Relaxed structures from a DFT study of B on Si's site next to Ga on Si's site in Si (Fd-3m)

They can include metastable forms and reference structures, such as a clean host or a free molecule. Learned potentials proposed many of the starting structures, and made any amorphous part.

A periodic cell (BGaSi254), relaxed in HSE06:
256
Lattice="-10.8781 10.8781 10.8781 10.8781 -10.8781 10.8781 10.8781 10.8781 -10.8781" pbc="T T T"
Si 9.517 9.519 -9.518
Si 8.157 10.879 -8.158
Si 12.234 9.516 -6.798
Si 8.148 8.157 -5.446
Si 13.596 8.158 -5.438
Si 5.444 10.88 -5.433
Si 5.437 16.302 -5.419
Si 6.795 6.796 -4.082
Si 12.232 6.799 -4.08
Si 4.079 9.519 -4.079
Si 9.505 9.518 -4.09
Si 6.808 12.236 -4.066
Si 4.08 14.947 -4.066
Si 16.317 2.723 -2.717
Si 8.154 5.437 -2.722
Si 13.592 5.437 -2.722
Si 5.438 8.158 -2.721
Si 10.857 8.16 -2.735
Si 2.718 10.879 -2.719
Si 8.174 10.878 -2.702
Si 5.44 13.591 -2.71
Si 4.077 1.36 -1.36
Si 14.957 1.361 -1.36
Si 1.359 4.079 -1.361
Si 6.795 4.077 -1.363
Si 12.232 4.078 -1.36
Si 4.079 6.791 -1.368
Si 9.513 6.796 -1.362
Si 14.941 6.804 -1.354
Si 1.358 9.518 -1.36
Si 6.799 9.518 -1.359
Si 12.207 9.52 -1.379
Si 4.078 12.235 -1.354
Si -0.001 0.001 0.001
Si 5.436 -0.002 0
Si 2.719 2.72 0.001
Si 8.148 2.713 -0.002
Si 13.596 2.721 0
Si 5.438 5.438 -0.001
Si 10.857 5.424 0.002
Si 13.507 8.14 -0.019
Si 2.718 8.153 -0.005
Si 8.156 8.157 -0.002
Si -0.002 10.88 0
Si 5.439 10.876 0.002
Si 2.718 13.604 -0.005
Si 0.007 16.327 -0.002
Si 4.082 -1.363 1.361
Si 9.517 -1.359 1.36
Si 14.96 -1.359 1.357
Si 1.361 1.359 1.361
Si 6.793 1.357 1.361
Si 12.234 1.361 1.357
Si 17.677 1.361 1.36
Si -1.359 4.078 1.36
Si 4.079 4.08 1.361
Si 9.505 4.069 1.359
Si 14.954 4.081 1.363
Si 1.358 6.799 1.36
Si 6.799 6.8 1.359
Si 12.207 6.78 1.361
Si -1.361 9.522 1.363
Si 4.078 9.515 1.357
Si 9.517 9.516 1.357
Si 1.359 12.241 1.357
Si 6.799 12.238 1.362
Si -1.35 14.971 1.359
Si 4.078 14.958 1.36
Si 1.363 17.682 1.361
Si 10.877 -2.718 2.72
Si 16.314 -2.719 2.718
Si 2.721 -0.002 2.722
Si 8.158 0 2.72
Si 13.599 0.002 2.717
Si 0.001 2.719 2.721
Si 5.444 2.726 2.721
Si 10.877 2.721 2.719
Si 16.317 2.721 2.721
Si -2.718 5.437 2.725
Si 2.718 5.44 2.72
Si 13.597 5.445 2.72
Si 8.174 5.457 2.719
Si -0.002 8.158 2.721
Si 5.439 8.161 2.718
Si 10.913 8.206 2.72
Si 2.717 10.876 2.717
Si 8.159 10.877 2.718
Si -0.002 13.598 2.719
Si 5.438 13.598 2.72
Si 2.719 16.318 2.72
Si -0.007 19.032 2.721
Si 4.079 -4.08 4.081
Si 9.518 -4.08 4.08
Si 14.955 -4.08 4.079
Si 6.799 -1.36 4.081
Si 12.239 -1.359 4.078
Si 17.671 -1.359 4.076
Si -1.36 1.36 4.081
Si 4.081 1.363 4.08
Si 9.518 1.361 4.079
Si 14.96 1.361 4.083
Si -4.08 4.078 4.085
Si 1.36 4.079 4.081
Si 6.808 4.092 4.077
Si 12.239 4.083 4.078
Si -1.359 6.799 4.085
Si 4.078 6.804 4.076
Si 9.546 6.829 4.074
Si 14.956 6.78 4.11
Si -4.061 9.52 4.11
Si 1.359 9.516 4.083
Si 6.799 9.521 4.079
Si -1.363 12.237 4.078
Si 4.078 12.237 4.078
Si 1.358 14.957 4.079
Si -1.373 17.667 4.077
Si 5.439 -5.437 5.443
Si 10.878 -5.441 5.439
Si 8.156 -2.72 5.443
Si 13.597 -2.718 5.439
Si -0.001 0 5.44
Si 5.439 0.001 5.441
Si 10.879 0.002 5.438
Si -2.718 2.718 5.444
Si 2.719 2.72 5.441
Si 8.16 2.725 5.438
Si 13.598 2.721 5.44
Si 0.001 5.437 5.444
Si 5.44 5.449 5.432
Si 10.882 5.449 5.435
Si 2.718 8.154 5.445
Si 8.162 8.161 5.435
Si -0.002 10.878 5.44
Si 5.438 10.879 5.439
Si -2.729 13.594 5.435
Si 2.717 13.597 5.438
Si -0.006 16.315 5.438
Si -2.705 8.16 5.46
Si 9.518 -6.798 6.799
Si 6.793 -4.074 6.807
Si 12.237 -4.08 6.799
Si 4.076 -1.357 6.8
Si 9.519 -1.359 6.798
Si 1.361 1.358 6.802
Si 6.798 1.365 6.798
Si 12.238 1.361 6.799
Si -1.357 4.076 6.806
Si 4.08 4.092 6.788
Si 9.521 4.086 6.795
Si -4.077 6.796 6.804
Si 1.361 6.789 6.812
Si 6.801 6.803 6.796
Si 12.242 6.829 6.771
Si -6.797 9.516 6.8
Si -1.35 9.518 6.812
Si 4.078 9.519 6.8
Si 9.536 9.515 6.781
Si -4.109 12.233 6.771
Si 1.358 12.238 6.799
Si 6.8 12.239 6.799
Si -1.367 14.954 6.795
Si 4.078 14.956 6.798
Si 13.596 -5.452 8.146
Si 5.437 2.74 8.143
Si 13.598 5.457 8.143
Si -2.737 10.878 8.143
Si 8.171 10.88 8.146
Si 10.878 -8.159 8.157
Si 8.155 -5.436 8.162
Si 5.429 -2.71 8.172
Si 10.874 -2.72 8.161
Si 2.719 0 8.165
Si 8.16 0.005 8.157
Si 0.004 2.715 8.168
Si 10.879 2.725 8.156
Si -2.718 5.437 8.163
Si 2.719 5.423 8.176
Si 8.16 5.444 8.156
Si -5.438 8.157 8.161
Si 0.007 8.157 8.169
Si 5.44 8.159 8.157
Si 10.882 8.161 8.155
Si -8.157 10.877 8.158
Si 2.719 10.879 8.159
Si -5.441 13.594 8.155
Si -0.006 13.596 8.156
Si 9.518 -9.518 9.517
Si 6.793 -6.79 9.524
Si 9.509 -4.074 9.524
Si 6.793 -1.344 9.524
Si -1.333 1.355 9.548
Si 4.078 1.39 9.499
Si 9.519 1.365 9.519
Si -4.077 4.077 9.522
Si 1.364 4.052 9.548
Si 6.801 4.084 9.516
Si 12.239 4.092 9.509
Si -6.799 6.8 9.518
Si -1.358 6.796 9.522
Si 4.079 6.799 9.519
Si 9.521 6.803 9.515
Si -9.518 9.521 9.518
Si -4.08 9.518 9.518
Si 1.363 9.519 9.524
Si 6.806 9.518 9.51
Si -1.373 12.236 9.509
Si 8.156 -8.155 10.878
Si 5.429 -5.426 10.888
Si 10.874 -5.437 10.878
Si 8.145 -2.71 10.888
Si 0.035 0 10.926
Si 5.458 0.091 10.859
Si -2.716 2.716 10.88
Si 2.719 2.685 10.926
Si 8.173 2.74 10.88
Si -5.439 5.438 10.879
Si 0.004 5.435 10.88
Si 5.441 5.441 10.876
Si -8.157 8.161 10.878
Si -2.718 8.158 10.879
Si 2.721 8.159 10.881
Si 8.16 8.159 10.877
Si -0.007 10.88 10.873
Si 5.444 10.88 10.873
Ga 4.201 -1.482 12.115
Si 6.818 1.39 12.239
Si -1.342 4.061 12.235
Si 4.081 4.08 12.235
Si -4.072 6.791 12.238
Si 1.36 6.799 12.24
Si 6.798 6.799 12.237
Si 6.793 -4.074 12.254
Si 1.481 1.238 12.36
Si 8.152 0 13.598
Si 0.024 2.696 13.6
Si 5.391 2.685 13.598
Si -2.707 5.427 13.599
Si 2.721 5.438 13.596
Si 8.141 5.423 13.598
Si -5.434 8.153 13.599
Si 5.458 -2.738 13.688
B 2.442 0.277 13.874
Si 1.481 -1.238 14.835
Si 3.957 1.238 14.835
Si -1.354 1.356 14.954
Si -4.079 4.079 14.958
Si 1.363 4.073 14.954
Si 6.769 4.052 14.953
Si 2.719 -2.672 16.282
Si 0.024 0.003 16.293
Si 5.391 0 16.282
Si -2.718 2.719 16.317
Si 2.717 2.696 16.293
Si 5.437 5.435 16.313
Si 1.363 1.356 17.671
Si 4.082 4.061 17.659

A periodic cell (BGaSi254, charge -1, net moment 1 μB), relaxed in HSE06:
256
Lattice="-10.8781 10.8781 10.8781 10.8781 -10.8781 10.8781 10.8781 10.8781 -10.8781" pbc="T T T"
Si 9.518 9.519 -9.519
Si 8.158 10.879 -8.159
Si 12.235 9.516 -6.797
Si 10.874 5.437 -5.439
Si 8.15 8.157 -5.444
Si 5.444 10.88 -5.433
Si 5.435 16.307 -5.425
Si 14.954 4.087 -4.072
Si 6.794 6.794 -4.084
Si 12.233 6.799 -4.077
Si 4.079 9.518 -4.079
Si 9.508 9.516 -4.086
Si 6.809 12.236 -4.067
Si 4.081 14.95 -4.069
Si 10.874 2.72 -2.721
Si 16.319 2.725 -2.717
Si 8.155 5.437 -2.721
Si 13.598 5.453 -2.706
Si 5.44 8.157 -2.721
Si 10.864 8.162 -2.73
Si 2.718 10.878 -2.719
Si 8.177 10.88 -2.701
Si 5.44 13.592 -2.711
Si 14.958 1.363 -1.36
Si 6.794 4.075 -1.365
Si 12.233 4.081 -1.36
Si 4.078 6.791 -1.368
Si 9.516 6.796 -1.363
Si 6.802 9.516 -1.358
Si 12.22 9.505 -1.363
Si 4.079 12.234 -1.355
Si 0 0 -0.002
Si 2.719 2.719 -0.002
Si 8.15 2.714 -0.001
Si 13.598 2.724 0.001
Si 5.44 5.438 -0.001
Si 10.864 5.429 0.004
Si 2.718 8.154 -0.005
Si 8.163 8.16 0.001
Si 13.557 8.192 0.034
Si 5.441 10.876 0.003
Si 2.718 13.603 -0.005
Si 0.005 16.326 -0.001
Si 12.22 6.795 1.347
Si 4.081 -1.362 1.36
Si 9.518 -1.36 1.36
Si 14.959 -1.359 1.358
Si 1.358 1.361 1.36
Si 6.794 1.356 1.36
Si 12.235 1.362 1.357
Si 17.677 1.363 1.359
Si 4.079 4.08 1.359
Si 9.508 4.072 1.358
Si 14.953 4.087 1.364
Si 1.356 6.799 1.359
Si 6.802 6.8 1.358
Si 4.079 9.516 1.358
Si 9.532 9.516 1.357
Si 1.357 12.24 1.357
Si 6.804 12.236 1.363
Si -1.353 14.967 1.358
Si 4.08 14.958 1.36
Si 1.363 17.682 1.36
Si 10.878 -2.721 2.72
Si 2.72 -0.001 2.721
Si 8.158 0 2.721
Si 13.598 0.002 2.719
Si -0.004 2.723 2.72
Si 5.444 2.725 2.721
Si 10.879 2.723 2.72
Si 16.316 2.724 2.72
Si 2.718 5.44 2.719
Si 8.176 5.457 2.721
Si 13.598 5.457 2.719
Si -0.005 8.159 2.719
Si 5.441 8.161 2.718
Si 10.929 8.206 2.725
Si 2.717 10.878 2.719
Si 8.169 10.876 2.717
Si -0.004 13.597 2.72
Si 5.441 13.597 2.72
Si 2.719 16.318 2.721
Si -0.006 19.032 2.721
Si 4.08 -4.079 4.082
Si 9.519 -4.083 4.082
Si 6.799 -1.36 4.082
Si 12.237 -1.36 4.08
Si 17.672 -1.36 4.076
Si -1.359 1.359 4.082
Si 4.082 1.362 4.081
Si 9.519 1.362 4.079
Si 14.96 1.362 4.082
Si -4.08 4.081 4.084
Si 1.36 4.078 4.081
Si 6.809 4.092 4.077
Si 12.242 4.088 4.074
Si -1.362 6.799 4.084
Si 4.079 6.804 4.076
Si 9.551 6.832 4.071
Si -4.076 9.505 4.097
Si 1.357 9.516 4.082
Si 6.804 9.522 4.077
Si -1.369 12.233 4.074
Si 4.079 12.239 4.08
Si 1.357 14.957 4.079
Si -1.373 17.667 4.077
Si 5.44 -5.437 5.445
Si 2.719 -2.719 5.444
Si 8.156 -2.721 5.445
Si 13.597 -2.721 5.439
Si 0.001 0 5.443
Si 5.438 0 5.444
Si 10.874 0 5.442
Si -2.718 2.72 5.443
Si 2.719 2.719 5.443
Si 8.16 2.723 5.439
Si 13.597 2.723 5.438
Si 0 5.437 5.443
Si 5.44 5.448 5.434
Si 10.882 5.449 5.435
Si 2.718 8.154 5.445
Si 8.166 8.161 5.435
Si -0.004 10.878 5.438
Si 5.441 10.879 5.439
Si -2.73 13.593 5.434
Si 2.719 13.601 5.442
Si -2.71 8.162 5.453
Si 9.518 -6.799 6.799
Si 6.791 -4.071 6.812
Si 12.235 -4.083 6.798
Si 4.075 -1.356 6.807
Si 9.511 -1.357 6.806
Si 1.364 1.355 6.808
Si 6.799 1.364 6.801
Si 12.238 1.362 6.798
Si -1.356 4.075 6.806
Si 4.081 4.089 6.792
Si 9.522 4.087 6.795
Si -4.077 6.796 6.801
Si 1.361 6.788 6.811
Si 6.804 6.803 6.795
Si 12.246 6.832 6.766
Si -1.353 9.516 6.809
Si 4.08 9.519 6.799
Si 9.542 9.523 6.775
Si -4.113 12.229 6.766
Si 1.357 12.238 6.798
Si 6.802 12.241 6.798
Si -1.367 14.953 6.794
Si 13.597 -5.453 8.144
Si 5.435 2.733 8.148
Si 13.596 5.457 8.141
Si -2.738 10.88 8.14
Si 8.173 10.878 8.144
Si 8.155 -5.436 8.162
Si 5.429 -2.71 8.18
Si 10.872 -2.721 8.161
Si 2.72 -0.001 8.177
Si 8.145 0 8.172
Si 0.004 2.715 8.169
Si 10.878 2.723 8.157
Si -2.718 5.437 8.162
Si 2.718 5.421 8.177
Si 8.16 5.442 8.157
Si -5.44 8.159 8.154
Si 0.005 8.157 8.167
Si 5.44 8.158 8.157
Si 10.882 8.161 8.151
Si 2.719 10.879 8.159
Si -5.442 13.593 8.15
Si 9.519 -9.516 9.515
Si 6.79 -6.786 9.527
Si 12.235 -6.8 9.515
Si 9.505 -4.071 9.527
Si 4.055 -4.048 9.55
Si 12.235 -1.36 9.518
Si 6.767 -1.336 9.549
Si 4.092 1.378 9.515
Si 9.516 1.364 9.518
Si -4.074 4.075 9.523
Si 6.802 4.082 9.515
Si 12.24 4.092 9.508
Si -6.797 6.8 9.515
Si -1.356 6.794 9.523
Si 4.081 6.796 9.52
Si 9.522 6.803 9.513
Si -4.081 9.516 9.515
Si 1.363 9.518 9.523
Si 6.807 9.519 9.51
Si -6.802 12.236 9.513
Si -1.373 12.236 9.508
Si -1.327 1.351 9.552
Si 1.368 4.046 9.552
Si 8.156 -8.153 10.877
Si 5.429 -5.417 10.888
Si 10.872 -5.437 10.876
Si 8.136 -2.71 10.888
Si 0.051 0.005 10.926
Si 5.405 0.041 10.912
Si 10.873 0 10.879
Si -2.712 2.715 10.881
Si 2.714 2.668 10.926
Si 8.169 2.733 10.882
Si -5.438 5.438 10.877
Si 0.004 5.431 10.881
Si 5.438 5.434 10.879
Si -8.157 8.161 10.876
Si -2.719 8.157 10.877
Si 2.721 8.156 10.881
Si 8.159 8.158 10.877
Si -5.442 10.876 10.876
Si -0.006 10.88 10.873
Si 5.444 10.879 10.873
Si 9.511 -6.792 12.241
Si 9.51 -1.356 12.242
Si 6.802 1.378 12.225
Si -1.336 4.055 12.242
Si 4.082 4.065 12.235
Si -4.071 6.791 12.239
Si 1.362 6.793 12.241
Si 6.797 6.796 12.236
Si 6.767 -4.048 12.262
Ga 3.949 -1.23 12.368
Si 1.508 1.212 12.378
Si 8.144 -5.425 13.597
Si 5.405 -2.686 13.639
Si 8.14 0 13.597
Si 0.042 2.677 13.581
Si 5.39 2.668 13.603
Si -2.706 5.425 13.598
Si 2.721 5.428 13.595
Si 8.14 5.421 13.599
Si -5.434 8.154 13.599
Si 5.436 8.156 13.596
B 2.598 0.121 13.719
Si 1.507 -1.221 14.81
Si 3.939 1.212 14.81
Si 6.765 4.046 14.949
Si 4.092 -4.083 14.976
Si -1.34 1.355 14.953
Si -4.076 4.078 14.96
Si 1.364 4.06 14.953
Si 4.076 6.793 14.955
Si 2.714 -2.672 16.266
Si 0.042 -0.016 16.275
Si 5.391 0.005 16.266
Si -2.712 2.715 16.313
Si 2.736 2.677 16.275
Si 0.004 5.431 16.313
Si 5.436 5.431 16.313
Si 4.082 -1.363 17.663
Si 1.364 1.355 17.658
Si 4.075 4.055 17.653
Si 2.722 -0.002 19.026
Si 0.004 2.715 19.029
Si 1.362 -1.356 20.391

A periodic cell (BGaSi254, charge -2), relaxed in HSE06:
256
Lattice="-10.8781 10.8781 10.8781 10.8781 -10.8781 10.8781 10.8781 10.8781 -10.8781" pbc="T T T"
Si 9.518 9.518 -9.519
Si 10.882 8.162 -8.157
Si 8.158 10.879 -8.158
Si 9.525 6.802 -6.797
Si 6.805 9.516 -6.793
Si 10.883 5.445 -5.431
Si 8.172 8.161 -5.426
Si 9.519 4.08 -4.079
Si 14.955 4.09 -4.068
Si 6.801 6.797 -4.078
Si 12.241 6.803 -4.066
Si 4.079 9.517 -4.079
Si 9.539 9.515 -4.057
Si 6.795 12.239 -4.086
Si 10.883 2.727 -2.714
Si 16.32 2.721 -2.72
Si 2.723 5.435 -2.724
Si 8.167 5.445 -2.714
Si 13.609 5.46 -2.698
Si 5.442 8.159 -2.717
Si 10.918 8.173 -2.678
Si 2.718 10.878 -2.719
Si 8.155 10.882 -2.726
Si 5.436 13.61 -2.733
Si 2.715 16.311 -2.716
Si 9.524 1.361 -1.356
Si 14.956 1.363 -1.358
Si 6.801 4.081 -1.361
Si 12.241 4.092 -1.355
Si 4.078 6.798 -1.36
Si 9.531 6.805 -1.354
Si 6.804 9.518 -1.358
Si 4.081 12.243 -1.366
Si 9.516 12.23 -1.365
Si 1.358 14.951 -1.356
Si 5.441 0.003 -0.003
Si 10.882 0.002 0.003
Si 16.316 0.001 0.001
Si 2.72 2.718 -0.004
Si 8.172 2.732 0.003
Si 13.601 2.729 0.004
Si 5.442 5.441 0.001
Si 10.918 5.48 0.015
Si 2.718 8.159 0.001
Si 8.172 8.166 0.008
Si 5.442 10.881 -0.002
Si 2.717 13.593 0.003
Si 2.716 19.034 -0.003
Si 12.297 6.868 1.35
Si 4.078 -1.359 1.358
Si 9.518 -1.361 1.36
Si 14.956 -1.362 1.361
Si 1.356 1.363 1.359
Si 6.805 1.365 1.358
Si 12.24 1.364 1.361
Si 17.675 1.364 1.361
Si 4.079 4.079 1.359
Si 9.539 4.101 1.357
Si 14.957 4.098 1.36
Si 1.355 6.8 1.361
Si 6.804 6.8 1.359
Si 4.081 9.519 1.361
Si 9.545 9.521 1.362
Si 1.355 12.235 1.361
Si 6.805 12.236 1.36
Si 4.08 14.957 1.36
Si 1.353 17.671 1.358
Si 5.438 -2.719 2.72
Si 16.319 -2.723 2.723
Si 2.718 0.001 2.72
Si 8.158 0 2.721
Si 13.596 0.001 2.721
Si -0.006 2.725 2.718
Si 5.436 2.715 2.721
Si 10.88 2.725 2.722
Si 16.313 2.729 2.716
Si 2.718 5.439 2.72
Si 8.155 5.433 2.724
Si 13.596 5.462 2.721
Si -0.01 8.162 2.716
Si 5.442 8.156 2.723
Si 10.891 8.155 2.741
Si 2.718 10.88 2.721
Si 8.171 10.875 2.717
Si -0.006 13.596 2.722
Si 5.442 13.597 2.719
Si -2.714 16.32 2.724
Si 2.719 16.317 2.721
Si 4.078 -4.078 4.083
Si 1.362 -1.359 4.084
Si 6.797 -1.359 4.083
Si 12.235 -1.36 4.082
Si -1.361 1.361 4.082
Si 4.078 1.357 4.084
Si 9.517 1.362 4.081
Si 14.956 1.364 4.077
Si 1.358 4.08 4.082
Si 6.795 4.073 4.081
Si 12.242 4.09 4.075
Si -1.373 6.803 4.076
Si 4.081 6.793 4.085
Si 9.516 6.793 4.071
Si 1.355 9.519 4.077
Si 6.805 9.519 4.078
Si -1.371 12.234 4.075
Si 4.079 12.241 4.082
Si 1.357 14.958 4.081
Si 5.442 -5.44 5.441
Si 2.723 -2.716 5.449
Si 8.159 -2.723 5.441
Si 13.598 -2.723 5.438
Si 0.002 0.003 5.445
Si 5.435 -0.004 5.449
Si 10.872 -0.001 5.445
Si 16.314 0.002 5.435
Si -2.726 2.727 5.434
Si 2.716 2.717 5.445
Si 8.153 2.714 5.447
Si 13.595 2.726 5.437
Si -0.008 5.445 5.434
Si 10.876 5.44 5.441
Si -2.761 8.173 5.399
Si 2.717 8.162 5.435
Si 8.163 8.154 5.439
Si 13.576 8.155 5.426
Si -0.006 10.881 5.437
Si 5.442 10.877 5.438
Si -2.721 13.6 5.441
Si 2.72 13.603 5.445
Si -5.435 16.312 5.439
Si 5.436 5.425 5.452
Si 6.795 -4.076 6.805
Si 12.236 -4.083 6.797
Si 4.079 -1.36 6.818
Si 9.507 -1.358 6.81
Si 1.364 1.355 6.809
Si 6.794 1.356 6.812
Si 12.236 1.362 6.8
Si -1.361 4.08 6.798
Si 4.082 4.058 6.821
Si 9.517 4.078 6.799
Si 14.96 4.101 6.778
Si -4.086 6.805 6.786
Si 1.358 6.802 6.792
Si 6.8 6.796 6.8
Si 12.246 6.793 6.801
Si -1.382 9.515 6.778
Si 4.08 9.518 6.799
Si 9.528 9.524 6.789
Si -4.075 12.229 6.801
Si 1.357 12.239 6.8
Si 6.802 12.239 6.797
Si -2.726 5.445 8.15
Si -5.447 8.166 8.145
Si -0.013 8.161 8.145
Si 8.16 -5.441 8.157
Si 5.442 -2.723 8.177
Si 10.876 -2.723 8.158
Si 2.718 0.001 8.182
Si 8.137 -0.012 8.18
Si -0.002 2.721 8.16
Si 5.424 2.68 8.2
Si 10.87 2.714 8.165
Si 2.715 5.442 8.152
Si 8.152 5.43 8.164
Si 5.438 8.155 8.161
Si 10.878 8.154 8.154
Si -2.714 10.882 8.162
Si 2.719 10.879 8.159
Si 8.162 10.874 8.155
Si -5.435 13.598 8.154
Si 6.795 -6.793 9.522
Si 12.236 -6.8 9.515
Si 9.512 -4.076 9.522
Si 12.234 -1.359 9.52
Si 9.505 1.356 9.523
Si -4.078 4.081 9.516
Si 1.368 4.081 9.513
Si 6.793 4.066 9.524
Si -6.799 6.8 9.513
Si -1.362 6.797 9.516
Si 4.079 6.793 9.52
Si 9.517 6.796 9.517
Si -4.081 9.518 9.513
Si 1.354 9.516 9.512
Si 6.799 9.519 9.518
Si -6.8 12.236 9.511
Si 4.059 -4.038 9.56
Si 1.419 -1.37 9.588
Si 6.757 -1.34 9.56
Si 4.089 1.3 9.588
Si 8.159 -8.157 10.875
Si 5.442 -5.42 10.875
Si 10.876 -5.44 10.875
Si 8.14 -2.723 10.875
Si 0.013 0.021 10.875
Si 10.868 -0.004 10.882
Si -2.715 2.72 10.874
Si 2.698 2.706 10.875
Si 8.117 2.679 10.893
Si -5.44 5.441 10.875
Si -0.001 5.434 10.874
Si 5.431 5.426 10.886
Si 10.865 5.425 10.881
Si -2.722 8.159 10.875
Si 2.716 8.155 10.876
Si 8.156 8.155 10.879
Si 2.899 -2.572 11.025
Si 5.291 -0.18 11.026
Si 9.507 -6.788 12.24
B 4.147 -1.428 12.17
Si 9.499 -1.36 12.238
Si 1.4 1.319 12.246
Si 6.729 1.3 12.228
Si -1.35 4.069 12.244
Si 4.077 4.052 12.24
Si 9.496 4.058 12.235
Si -4.079 6.798 12.239
Si 1.361 6.792 12.238
Si 6.797 6.793 12.238
Si 6.757 -4.038 12.258
Si 5.291 -2.572 13.418
Ga 2.911 -0.192 13.405
Si 8.137 -5.417 13.586
Si 8.135 0.001 13.599
Si 0.027 2.692 13.573
Si 5.442 2.706 13.619
Si -2.716 5.435 13.594
Si 2.722 5.426 13.595
Si 0.001 8.155 13.597
Si 4.089 -4.01 14.898
Si 1.4 -1.351 14.917
Si 6.729 -1.37 14.898
Si 4.07 1.319 14.916
Si 6.804 4.081 14.949
Si 6.794 -6.786 14.954
Si -1.341 1.355 14.953
Si -4.076 4.078 14.959
Si 1.364 4.06 14.953
Si -1.359 6.795 14.959
Si 4.079 6.792 14.956
Si 5.424 -5.398 16.278
Si 0.027 -0.025 16.29
Si 5.442 0.021 16.304
Si -2.709 2.712 16.31
Si 2.744 2.692 16.29
Si 0.007 5.429 16.31
Si 4.077 -1.358 17.65
Si 1.364 1.355 17.658
Si -1.358 4.077 17.675
Si 4.073 4.069 17.667
Si 2.722 -0.003 19.024
Si 0.007 2.712 19.027
Si 1.361 -1.36 20.39
Si -1.359 1.361 20.393
Si 0.001 -0.001 21.753
